Relaxed structures from a DFT study of an O vacancy holding one H in amorphous In-Ga-Zn oxide (In:Ga:Zn = 3:1:1)

They can include metastable forms and reference structures, such as a clean host or a free molecule. Learned potentials proposed many of the starting structures, and made any amorphous part.

A periodic cell (Ga14HIn42O97Zn14, charge +1), relaxed in r2SCAN:
168
Lattice="13.0071 0 0 0 13.0071 0 0 0 13.0071" pbc="T T T"
O 11.862 0.722 -0.001
O 3.169 5.839 0
O 2.32 8.512 0.053
O 3.698 11.245 0.217
O 8.169 8.415 0.285
O 6.49 10.623 0.384
O 10.32 5.761 0.501
Ga 5.007 6.025 0.511
Ga 11.636 7.088 0.645
Zn 11.577 10.345 0.633
O 6.909 5.534 0.681
Ga 1.799 6.87 0.711
Zn 8.476 10.39 0.733
O 8.95 0.641 0.785
Ga 8.077 2.199 0.876
In 3.242 3.479 0.938
In 12.582 2.378 1.003
O 1.174 3.775 0.967
In 1.908 10.349 0.979
O 5.41 7.735 1.175
O 1.602 12.62 1.236
Ga 3.245 0.436 1.387
Ga 5.097 11.047 1.446
O 6.298 2.275 1.464
O 12.082 8.696 1.538
O 4.5 4.827 1.973
In 7.455 7.335 1.976
O 11.619 11.774 2.084
Zn 10.043 0.027 2.213
O 8.629 3.399 2.238
O 4.774 12.721 2.231
In 6.581 4.229 2.339
O 11.749 3.679 2.365
O 8.914 11.258 2.416
In 10.095 5.016 2.452
O 1.804 6.655 2.509
O 3.427 2.007 2.577
O 11.911 6.401 2.676
In 0.427 4.978 2.881
O 4.428 10.147 2.879
O 1.204 10.156 2.871
O 9.107 6.751 3.046
O 0.291 1.566 3.055
In 0.442 12.215 3.142
In 5.536 1.445 3.274
Ga 12.262 8.118 3.288
O 6.38 6.064 3.424
In 3.525 5.881 3.504
O 7.47 9.014 3.496
Zn 10.585 10.933 3.561
O 10.306 1.144 3.783
Ga 2.014 1.793 3.808
O 2.122 4.187 3.801
O 2.285 12.922 3.861
In 7.619 11.32 4.042
O 7.268 0.46 4.091
In 11.804 2.645 4.242
O 6.546 3.2 4.239
In 5.501 8.796 4.182
Zn 2.137 9.038 4.184
O 10.963 9.161 4.173
In 8.62 2.396 4.261
O 3.677 7.814 4.431
In 3.939 11.745 4.362
O 9.959 4.088 4.479
In 9.177 8.116 4.593
O 0.353 8.17 4.823
O 12.217 11.747 4.822
O 12.599 4.573 5.011
O 5.837 10.743 5.122
O 4.764 0.641 5.157
O 9.34 11.537 5.186
In 6.321 5.208 5.304
O 4.225 5.25 5.359
O 2.769 10.422 5.401
Zn 10.79 -0.001 5.491
O 1.902 2.131 5.605
Ga 10.911 5.14 5.689
O 10.472 6.917 5.793
In 12.416 9.939 5.768
In 2.034 4.326 5.916
O 6.121 7.447 5.86
O 11.798 1.715 6.105
In 6.811 0.804 6.209
O 8.673 1.727 6.255
O 1.962 6.353 6.52
In 3.95 7.059 6.54
O 8.592 9.005 6.457
In 3.6 1.401 6.758
Ga 0.562 7.425 6.803
O 7.037 4.363 6.984
Zn 5.538 10.737 7.079
Zn 0.376 1.899 7.151
Ga 7.264 7.922 7.213
O 0.726 9.18 7.233
O 3.527 3.539 7.297
O 11.012 9.985 7.314
In 9.116 11.142 7.262
O 10.449 4.445 7.356
In 2.415 10.463 7.435
O 7.059 12.107 7.445
O 10.548 12.754 7.541
O 0.775 3.934 7.611
O 5.542 1.641 7.712
In 10.28 1.927 7.655
In 10.293 7.951 7.674
O 3.722 8.824 7.735
O 4.076 11.966 7.693
O 12.271 6.838 8.04
O 0.908 11.86 7.96
O 8.453 6.839 8.081
O 2.01 1.403 8.194
In 5.376 3.988 8.24
O 5.05 6.215 8.211
O 6.348 9.213 8.228
Zn 12.008 11.605 8.245
In 8.456 4.811 8.537
In 12.1 4.589 8.617
O 12.039 2.383 8.899
In 2.19 3.307 9.016
In 5.63 12.961 9.022
O 9.212 2.945 9.107
In 4.813 7.955 9.313
O 8.825 10.74 9.323
In 1.912 12.843 9.525
O 10.314 8.374 9.742
Ga 7.224 10.035 9.695
O 6.813 4.154 9.783
O 4.105 3.352 9.897
O 11.997 11.047 10.103
O 3.154 6.91 10.226
O 5.951 11.236 10.197
In 12.134 7.448 10.338
O 3.887 0.199 10.377
O 2.21 10.886 10.392
O 11.863 5.406 10.497
Zn 10.279 10.33 10.541
O 6.451 1.106 10.642
In 8.309 1.903 10.577
O 0.845 8.573 10.574
O 7.218 8.504 10.74
O 9.986 0.707 10.777
O 1.671 4.235 10.772
Ga 0.474 10.364 10.84
In 11.856 1.644 10.852
O 8.875 5.641 10.946
O 0.699 0.665 10.959
In 3.571 5.083 11.051
O 4.354 9.08 11.133
Ga 2.57 8.299 11.243
In 4.137 11.242 11.201
In 4.733 1.977 11.398
In 9.119 7.646 11.481
In 7.071 4.768 11.721
H 5.506 6.438 11.772
Zn 10.386 4.712 11.86
Zn 0.26 4.642 11.983
O 11.095 8.031 12.123
O 11.788 3.325 12.176
O 8.271 3.11 12.29
O 4.916 3.964 12.36
In 6.099 8.753 12.491
O 9.998 10.847 12.503
Zn 10.084 12.8 12.455
O 0.298 10.774 12.648
Zn 0.506 12.771 12.639
O 0.231 6.357 12.942
O 3.427 1.593 12.962

A periodic cell (Ga14HIn42O97Zn14, charge +1), relaxed in HSE06:
168
Lattice="13.0071 0 0 0 13.0071 0 0 0 13.0071" pbc="T T T"
O 11.893 0.755 0.007
O 3.185 5.864 0.001
O 2.308 8.52 0.047
O 3.714 11.226 0.2
O 8.179 8.402 0.303
O 6.49 10.611 0.384
O 10.355 5.75 0.527
Ga 5.016 6.005 0.516
Ga 11.648 7.085 0.641
Zn 11.586 10.348 0.638
O 6.904 5.509 0.681
Ga 1.81 6.877 0.718
Zn 8.475 10.39 0.736
O 8.965 0.657 0.792
Ga 8.069 2.2 0.881
In 3.252 3.469 0.949
In 12.591 2.405 1.008
O 1.195 3.768 0.993
In 1.922 10.367 0.952
O 5.434 7.717 1.152
O 1.619 12.626 1.226
Ga 3.251 0.451 1.386
Ga 5.103 11.058 1.437
O 6.302 2.264 1.496
O 12.051 8.685 1.55
O 4.493 4.825 1.985
In 7.461 7.321 1.979
O 11.609 11.775 2.092
Zn 10.024 0.028 2.237
O 8.629 3.399 2.239
O 4.771 12.729 2.22
In 6.58 4.215 2.34
O 11.755 3.677 2.38
O 8.897 11.26 2.435
In 10.098 5.011 2.463
O 1.802 6.656 2.507
O 3.41 2.001 2.592
O 11.915 6.386 2.697
O 1.234 10.174 2.836
In 0.425 4.979 2.891
O 4.468 10.17 2.885
O 9.11 6.743 3.048
O 0.281 1.56 3.069
In 0.438 12.195 3.128
In 5.537 1.436 3.289
Ga 12.232 8.1 3.294
O 6.415 6.034 3.417
In 3.506 5.883 3.499
O 7.467 8.99 3.507
Zn 10.575 10.915 3.558
O 10.294 1.151 3.801
Ga 2 1.752 3.816
O 2.107 4.233 3.827
O 2.267 12.897 3.87
O 7.252 0.448 4.118
In 7.624 11.322 4.065
In 11.797 2.64 4.249
O 6.546 3.187 4.235
In 5.505 8.812 4.191
Zn 2.135 9.047 4.169
O 10.934 9.141 4.175
In 8.614 2.401 4.271
O 3.692 7.817 4.405
In 3.942 11.748 4.352
O 9.951 4.081 4.481
In 9.158 8.097 4.601
O 0.341 8.191 4.805
O 12.217 11.722 4.81
O 12.575 4.554 5.025
O 5.854 10.745 5.124
O 4.74 0.636 5.154
O 9.337 11.526 5.201
In 6.3 5.204 5.287
O 4.222 5.266 5.344
O 2.804 10.414 5.387
Zn 10.805 12.996 5.492
O 1.912 2.149 5.599
Ga 10.896 5.133 5.693
O 10.449 6.906 5.801
In 12.381 9.918 5.755
In 2.021 4.341 5.922
O 6.117 7.449 5.853
O 11.795 1.718 6.115
In 6.814 0.804 6.223
O 8.667 1.729 6.253
O 1.954 6.366 6.5
In 3.943 7.067 6.51
O 8.581 8.985 6.467
In 3.608 1.457 6.741
Ga 0.567 7.441 6.812
O 6.998 4.367 6.965
Zn 5.561 10.745 7.081
Zn 0.378 1.922 7.155
Ga 7.248 7.908 7.222
O 0.723 9.2 7.199
O 3.527 3.568 7.297
O 11.003 9.966 7.306
In 9.125 11.138 7.266
O 10.44 4.461 7.372
In 2.42 10.467 7.404
O 7.067 12.114 7.449
O 10.558 12.741 7.541
O 0.782 3.941 7.63
O 5.523 1.622 7.694
In 10.273 1.901 7.659
In 10.27 7.94 7.675
O 3.675 8.798 7.721
O 4.088 11.912 7.73
O 12.27 6.851 8.029
O 0.933 11.852 7.972
O 8.442 6.816 8.072
O 2.03 1.414 8.19
In 5.361 4.047 8.247
O 5.028 6.24 8.183
O 6.329 9.19 8.247
Zn 12.027 11.58 8.245
In 8.438 4.783 8.485
In 12.098 4.597 8.607
O 12.004 2.408 8.906
In 2.208 3.311 9.014
In 5.612 12.96 9.017
O 9.127 2.897 9.054
In 4.759 7.957 9.288
O 8.816 10.733 9.309
In 1.929 12.846 9.517
O 10.311 8.362 9.736
Ga 7.213 10.038 9.696
O 6.802 4.255 9.765
O 4.117 3.37 9.892
O 12.002 11.011 10.095
O 3.152 6.896 10.241
O 5.955 11.25 10.203
In 12.132 7.466 10.317
O 3.888 0.199 10.38
O 2.208 10.909 10.423
O 11.902 5.425 10.477
Zn 10.271 10.338 10.536
O 6.44 1.134 10.604
In 8.317 1.877 10.584
O 0.849 8.571 10.576
O 10.01 0.734 10.797
O 1.698 4.211 10.776
O 7.262 8.542 10.773
Ga 0.483 10.362 10.845
O 0.687 0.651 10.93
In 11.875 1.664 10.857
O 8.898 5.652 10.996
In 3.574 5.078 11.071
O 4.359 9.069 11.116
Ga 2.573 8.289 11.25
In 4.141 11.234 11.188
In 4.733 1.985 11.387
In 9.125 7.653 11.492
In 7.092 4.786 11.712
H 5.533 6.413 11.746
Zn 10.435 4.753 11.862
Zn 0.282 4.66 11.966
O 11.103 8.006 12.11
O 11.815 3.339 12.168
O 8.203 3.078 12.277
O 4.887 3.956 12.373
In 6.115 8.748 12.491
O 10.001 10.857 12.508
Zn 10.11 12.817 12.472
O 0.3 10.781 12.649
Zn 0.517 12.781 12.63
O 3.454 1.6 12.967
O 0.245 6.352 12.96

A periodic cell (Ga14HIn42O97Zn14, net moment 1 μB), relaxed in r2SCAN:
168
Lattice="13.0071 0 0 0 13.0071 0 0 0 13.0071" pbc="T T T"
O 11.863 0.732 -0.001
O 2.208 8.486 0.029
O 3.278 1.341 0.121
O 3.671 11.031 0.209
O 8.278 8.303 0.436
O 10.291 5.699 0.502
O 6.498 10.574 0.501
O 6.656 5.514 0.613
Ga 11.573 7.065 0.614
Zn 8.517 10.333 0.649
Zn 11.582 10.373 0.614
Ga 4.854 6.128 0.738
Ga 1.755 6.849 0.727
O 8.929 0.707 0.804
Ga 8.03 2.25 0.86
In 12.598 2.389 0.986
In 3.215 3.315 1.002
O 1.194 3.778 1.002
In 1.822 10.276 0.972
O 5.406 7.819 1.175
O 1.511 12.457 1.221
O 6.257 2.243 1.489
O 12.04 8.685 1.461
Ga 5.027 10.908 1.473
Ga 3.119 0.307 1.655
O 4.346 4.842 2.034
In 7.407 7.317 2.028
O 11.595 11.78 2.085
Zn 9.991 0.005 2.21
O 8.544 3.445 2.241
In 6.469 4.21 2.324
O 4.762 12.601 2.289
O 11.736 3.671 2.354
O 8.905 11.224 2.376
In 10.072 4.991 2.456
O 1.793 6.633 2.531
O 3.49 2.03 2.694
O 11.888 6.435 2.68
In 0.386 4.987 2.922
O 1.063 10.026 2.871
O 4.329 10.046 2.937
O 0.307 1.573 3.064
O 8.992 6.623 3.139
In 0.419 12.196 3.12
Ga 12.341 8.174 3.223
In 5.534 1.38 3.285
O 6.239 6.068 3.43
Zn 10.566 10.91 3.534
In 3.458 5.877 3.618
O 7.46 8.978 3.552
O 2.359 12.939 3.612
O 10.28 1.139 3.771
Ga 2.008 1.865 3.842
O 2.066 4.141 3.881
In 7.584 11.261 3.98
O 7.26 0.41 4.08
O 11.017 9.162 4.134
In 11.779 2.636 4.23
O 6.511 3.204 4.241
In 5.493 8.747 4.244
Zn 2.168 9.061 4.176
In 8.572 2.37 4.263
In 3.944 11.709 4.381
O 9.932 4.037 4.48
O 3.647 7.817 4.537
In 9.247 8.107 4.546
O 0.372 8.129 4.831
O 12.25 11.761 4.812
O 12.555 4.569 4.998
O 5.804 10.7 5.138
O 9.32 11.53 5.114
O 4.765 0.581 5.168
In 6.277 5.172 5.322
O 2.526 10.578 5.359
Zn 10.808 12.998 5.447
O 4.19 5.257 5.452
O 1.928 2.032 5.647
Ga 10.879 5.115 5.674
In 12.553 9.965 5.747
O 10.489 6.896 5.75
In 2.144 4.285 5.997
O 6.112 7.396 5.962
O 11.797 1.715 6.089
In 6.796 0.653 6.216
O 8.624 1.657 6.241
O 8.627 9 6.404
O 1.996 6.337 6.582
In 3.954 7.135 6.678
Ga 0.552 7.382 6.73
In 3.583 1.238 6.82
O 6.967 4.422 7.057
Zn 0.367 1.859 7.152
Ga 7.368 7.907 7.201
O 0.801 9.114 7.241
O 11.066 9.952 7.208
Zn 5.406 10.585 7.161
In 9.15 11.105 7.154
O 3.569 3.41 7.336
O 10.447 4.407 7.34
In 2.412 10.474 7.442
O 6.934 11.938 7.44
O 10.58 12.726 7.464
In 10.263 1.864 7.632
O 0.814 3.888 7.61
In 10.353 7.936 7.616
O 4.056 9.113 7.57
O 5.592 1.584 7.722
O 3.946 12.128 7.652
O 0.86 11.833 7.929
O 8.536 6.771 8.011
O 12.267 6.793 7.968
O 1.95 1.36 8.237
Zn 11.973 11.538 8.245
In 5.397 3.803 8.315
O 4.694 6.125 8.398
In 8.505 4.77 8.54
O 6.604 8.972 8.512
In 12.122 4.565 8.565
O 12.009 2.373 8.886
O 9.121 2.845 9.014
In 2.214 3.241 9.04
In 5.543 12.953 9.06
O 8.937 10.975 9.191
In 1.872 12.775 9.53
In 5.339 7.636 9.604
O 10.3 8.387 9.659
Ga 7.364 10.261 9.685
O 6.847 4.065 9.832
O 4.104 3.09 9.945
O 5.801 11.133 10.03
O 11.992 10.903 10.066
In 12.085 7.43 10.279
O 2.197 10.78 10.28
O 3.825 0.059 10.457
O 11.974 5.377 10.45
O 0.88 8.424 10.514
In 8.175 2 10.579
Zn 10.197 10.346 10.567
O 6.397 1.013 10.722
O 1.745 4.415 10.673
O 9.901 0.82 10.826
In 11.817 1.636 10.841
O 9.081 5.559 10.78
Ga 0.485 10.224 10.789
O 0.659 0.646 10.938
H 5.027 5.984 10.984
In 3.699 4.9 11.083
O 6.803 7.107 11.12
O 4.407 8.841 11.121
O 7.938 9.503 11.221
In 4.087 11.046 11.19
Ga 2.609 8.075 11.255
In 9.04 7.649 11.364
In 4.629 1.754 11.572
In 7.194 5 11.642
Zn 10.487 4.715 11.829
Zn 0.317 4.667 11.924
O 11.872 3.329 12.149
O 11.034 7.929 12.054
O 8.186 3.198 12.3
O 4.654 3.669 12.519
In 6.33 8.742 12.467
O 10.058 10.925 12.522
Zn 10.038 12.86 12.462
O 0.281 10.724 12.57
Zn 0.477 12.725 12.603
O 3.214 6.037 12.893
O 0.192 6.291 13.001

A periodic cell (Ga14HIn42O97Zn14, net moment 1 μB), relaxed in HSE06:
168
Lattice="13.0071 0 0 0 13.0071 0 0 0 13.0071" pbc="T T T"
O 11.894 0.769 0.005
O 2.204 8.486 0.005
O 3.299 1.364 0.132
O 3.693 11.028 0.187
O 8.279 8.305 0.446
O 10.318 5.68 0.513
O 6.5 10.574 0.486
O 6.663 5.478 0.619
Ga 11.584 7.051 0.608
Zn 11.585 10.362 0.625
Ga 1.773 6.85 0.72
Zn 8.514 10.345 0.656
O 8.945 0.711 0.806
Ga 4.88 6.107 0.765
Ga 8.03 2.241 0.869
In 1.848 10.292 0.929
In 12.609 2.418 0.986
In 3.232 3.322 1.034
O 1.215 3.764 1.07
O 5.442 7.794 1.192
O 1.525 12.47 1.205
O 6.268 2.237 1.516
O 12.007 8.661 1.488
Ga 5.04 10.934 1.456
Ga 3.115 0.329 1.656
In 7.43 7.314 2.041
O 4.364 4.848 2.077
O 11.588 11.78 2.091
Zn 9.977 0.008 2.232
O 8.552 3.435 2.241
In 6.49 4.197 2.339
O 4.757 12.62 2.279
O 11.729 3.655 2.364
O 8.89 11.228 2.4
In 10.073 4.981 2.46
O 1.785 6.62 2.518
O 3.48 2.037 2.716
O 11.894 6.389 2.68
O 1.114 10.072 2.818
In 0.389 4.964 2.932
O 4.371 10.069 2.921
O 0.299 1.575 3.091
O 9.052 6.661 3.104
In 0.426 12.172 3.101
Ga 12.275 8.114 3.237
In 5.533 1.386 3.301
O 6.338 6.023 3.437
Zn 10.56 10.894 3.528
In 3.425 5.887 3.625
O 7.454 8.964 3.569
O 2.351 12.941 3.594
O 10.268 1.138 3.793
Ga 1.997 1.837 3.859
O 2.058 4.183 3.927
In 7.591 11.273 4.004
O 7.248 0.408 4.1
Zn 2.157 9.076 4.145
O 10.979 9.138 4.142
In 11.765 2.628 4.236
O 6.516 3.185 4.249
In 5.49 8.775 4.245
In 8.568 2.367 4.28
In 3.954 11.726 4.338
O 9.904 4.035 4.479
O 3.657 7.829 4.503
In 9.209 8.093 4.569
O 0.352 8.135 4.797
O 12.252 11.732 4.796
O 12.512 4.551 4.995
O 5.812 10.726 5.109
O 9.319 11.513 5.133
O 4.753 0.582 5.167
In 6.262 5.165 5.322
O 2.538 10.608 5.301
O 4.193 5.286 5.446
Zn 10.825 12.985 5.455
O 1.948 2.042 5.657
Ga 10.849 5.105 5.674
In 12.489 9.929 5.719
O 10.452 6.884 5.756
O 6.109 7.406 5.949
In 2.18 4.305 6.019
O 11.789 1.717 6.1
In 6.79 0.666 6.225
O 8.62 1.648 6.246
O 8.608 8.985 6.429
O 2.012 6.367 6.565
In 3.967 7.175 6.669
Ga 0.56 7.394 6.721
In 3.585 1.241 6.826
O 6.941 4.416 7.049
Zn 0.373 1.894 7.144
Zn 5.372 10.644 7.123
Ga 7.342 7.894 7.218
O 0.795 9.137 7.177
O 11.052 9.928 7.209
In 9.157 11.093 7.162
O 3.58 3.417 7.346
O 10.435 4.419 7.354
In 2.394 10.503 7.361
O 6.91 11.954 7.436
O 4.038 9.177 7.462
O 10.583 12.712 7.471
In 10.257 1.846 7.64
O 0.832 3.908 7.618
In 10.328 7.913 7.619
O 5.581 1.584 7.721
O 3.92 12.162 7.659
O 12.268 6.806 7.938
O 8.518 6.746 8.003
O 0.878 11.819 7.96
O 1.95 1.373 8.247
Zn 11.984 11.511 8.249
In 5.395 3.812 8.327
O 4.695 6.162 8.374
In 12.125 4.581 8.538
In 8.482 4.749 8.52
O 6.577 8.909 8.558
O 11.982 2.405 8.888
O 9.052 2.807 8.979
In 2.231 3.245 9.037
In 5.545 12.965 9.062
O 8.903 10.947 9.18
In 1.903 12.773 9.526
In 5.371 7.56 9.669
O 10.288 8.358 9.655
Ga 7.338 10.225 9.682
O 6.832 4.143 9.82
O 4.107 3.103 9.955
O 5.81 11.152 10.03
O 11.976 10.871 10.065
In 12.078 7.451 10.268
O 2.194 10.803 10.343
O 11.985 5.402 10.413
O 3.84 0.061 10.461
O 0.863 8.441 10.498
In 8.205 1.96 10.59
Zn 10.172 10.345 10.567
O 6.395 1.044 10.705
O 1.757 4.404 10.664
O 9.942 0.832 10.834
In 11.848 1.654 10.836
O 9.085 5.558 10.806
Ga 0.478 10.236 10.797
O 0.647 0.616 10.909
H 5.002 5.967 10.956
In 3.685 4.889 11.122
O 4.427 8.837 11.114
O 6.803 7.078 11.182
Ga 2.607 8.094 11.227
O 7.93 9.471 11.212
In 4.103 11.039 11.176
In 9.04 7.638 11.378
In 4.629 1.761 11.571
In 7.219 4.98 11.656
Zn 10.515 4.734 11.825
Zn 0.311 4.708 11.872
O 11.033 7.905 12.049
O 11.907 3.343 12.131
O 8.159 3.159 12.291
O 4.639 3.663 12.535
In 6.342 8.731 12.491
O 10.056 10.931 12.529
Zn 10.077 12.873 12.476
O 0.271 10.724 12.578
Zn 0.481 12.73 12.596
O 3.241 6.025 12.928
O 0.208 6.291 12.998

A periodic cell (Ga14HIn42O97Zn14, charge -1), relaxed in r2SCAN:
168
Lattice="13.0071 0 0 0 13.0071 0 0 0 13.0071" pbc="T T T"
O 11.848 0.687 0.001
O 0.139 6.297 0.008
O 2.983 5.668 0.199
O 3.679 11.086 0.17
O 8.243 8.268 0.386
O 10.276 5.684 0.522
O 6.483 10.524 0.457
Ga 4.881 5.995 0.56
Ga 11.53 7.06 0.616
Zn 8.496 10.288 0.601
Zn 11.6 10.327 0.603
O 6.826 5.49 0.689
O 8.929 0.694 0.799
Ga 8.035 2.247 0.847
Ga 1.702 6.847 0.775
In 3.179 3.448 0.933
In 1.896 10.214 0.927
In 12.547 2.34 1.009
O 1.109 3.723 1.053
O 5.38 7.715 1.146
O 1.568 12.488 1.21
Ga 3.179 0.371 1.436
Ga 5.047 10.937 1.44
O 6.264 2.245 1.478
O 12.056 8.651 1.491
In 7.388 7.275 1.989
O 4.46 4.791 2.053
O 11.613 11.739 2.066
O 4.736 12.642 2.201
Zn 9.993 12.978 2.196
O 8.573 3.389 2.265
O 8.909 11.194 2.349
O 11.707 3.635 2.376
In 6.513 4.208 2.353
In 10.063 4.971 2.473
O 3.402 1.972 2.601
O 1.73 6.723 2.598
O 11.864 6.385 2.72
O 1.158 10.032 2.833
In 0.393 4.96 2.906
O 4.397 10.079 2.923
O 0.281 1.509 3.071
O 9 6.63 3.11
In 0.442 12.144 3.089
In 5.506 1.379 3.25
Ga 12.329 8.104 3.255
O 6.279 6.082 3.479
O 7.471 8.975 3.538
Zn 10.575 10.879 3.519
In 3.5 5.893 3.55
O 10.29 1.1 3.768
Ga 2 1.71 3.824
O 2.302 12.846 3.782
O 2.112 4.234 3.85
In 7.596 11.24 3.974
O 7.238 0.386 4.06
O 11.02 9.136 4.137
In 11.786 2.611 4.235
In 5.516 8.731 4.233
Zn 2.164 9.006 4.168
In 8.584 2.339 4.251
O 6.516 3.174 4.256
In 3.936 11.673 4.4
O 9.933 4.022 4.504
O 3.679 7.803 4.521
In 9.246 8.084 4.534
O 12.254 11.726 4.789
O 0.371 8.135 4.858
O 12.575 4.536 5.004
O 4.75 0.585 5.138
O 9.334 11.519 5.101
O 5.817 10.675 5.168
In 6.292 5.163 5.329
O 4.208 5.276 5.438
O 2.642 10.432 5.422
Zn 10.835 12.975 5.44
O 1.924 2.077 5.606
Ga 10.901 5.099 5.681
O 10.5 6.881 5.75
In 12.563 9.961 5.764
In 2.129 4.302 5.951
O 6.112 7.417 6.001
O 11.805 1.704 6.095
In 6.783 0.672 6.194
O 8.625 1.653 6.236
O 8.66 9.001 6.385
O 2.005 6.34 6.614
In 3.969 7.095 6.672
In 3.587 1.29 6.784
Ga 0.571 7.392 6.775
O 6.986 4.455 7.075
Zn 0.375 1.889 7.154
Ga 7.395 7.935 7.203
O 11.076 9.958 7.218
Zn 5.456 10.581 7.183
In 9.155 11.119 7.152
O 3.565 3.445 7.303
O 0.807 9.127 7.277
O 10.463 4.419 7.355
O 6.984 11.986 7.436
In 2.44 10.457 7.502
O 10.595 12.726 7.459
In 10.264 1.866 7.626
O 0.809 3.912 7.604
In 10.377 7.936 7.613
O 3.994 12.078 7.626
O 5.567 1.614 7.695
O 4.056 9.007 7.74
O 0.874 11.867 7.88
O 8.551 6.802 8.029
O 12.278 6.797 7.991
O 1.983 1.402 8.222
Zn 11.995 11.544 8.247
In 5.377 3.922 8.316
O 6.638 9.113 8.432
O 4.716 6.133 8.464
In 12.123 4.56 8.6
In 8.512 4.801 8.576
O 12.017 2.361 8.886
O 9.153 2.871 9.017
In 2.22 3.3 9.033
In 5.538 12.992 9.036
O 8.982 10.993 9.201
In 5.243 7.843 9.479
In 1.851 12.819 9.508
O 10.318 8.387 9.66
Ga 7.394 10.324 9.704
O 6.861 4.057 9.842
O 4.094 3.386 9.94
O 5.824 11.193 10.028
O 12.039 10.88 10.06
O 2.209 10.817 10.187
In 12.091 7.429 10.326
O 3.815 0.136 10.412
O 11.932 5.378 10.476
O 0.91 8.405 10.506
In 8.169 2.046 10.571
Zn 10.244 10.327 10.562
O 6.371 1.091 10.679
O 9.876 0.822 10.822
In 11.798 1.634 10.846
O 1.652 4.224 10.776
O 9.038 5.569 10.794
Ga 0.543 10.2 10.771
O 0.61 0.596 10.934
O 6.753 7.14 10.939
In 3.493 5.229 11.08
O 4.378 8.918 11.096
In 4.078 11.084 11.142
Ga 2.641 7.854 11.179
O 7.912 9.518 11.225
In 8.999 7.658 11.319
In 4.629 1.949 11.462
In 7.111 5.031 11.651
Zn 10.404 4.682 11.858
H 5.061 6.193 11.927
Zn 0.249 4.636 11.991
O 10.996 7.954 12.071
O 11.786 3.3 12.177
O 8.204 3.22 12.302
O 4.686 3.836 12.431
In 6.261 8.667 12.428
Zn 10.017 12.838 12.444
O 10.078 10.902 12.512
O 0.334 10.684 12.566
Zn 0.465 12.691 12.612
O 3.277 1.488 12.993
O 2.292 8.393 12.986
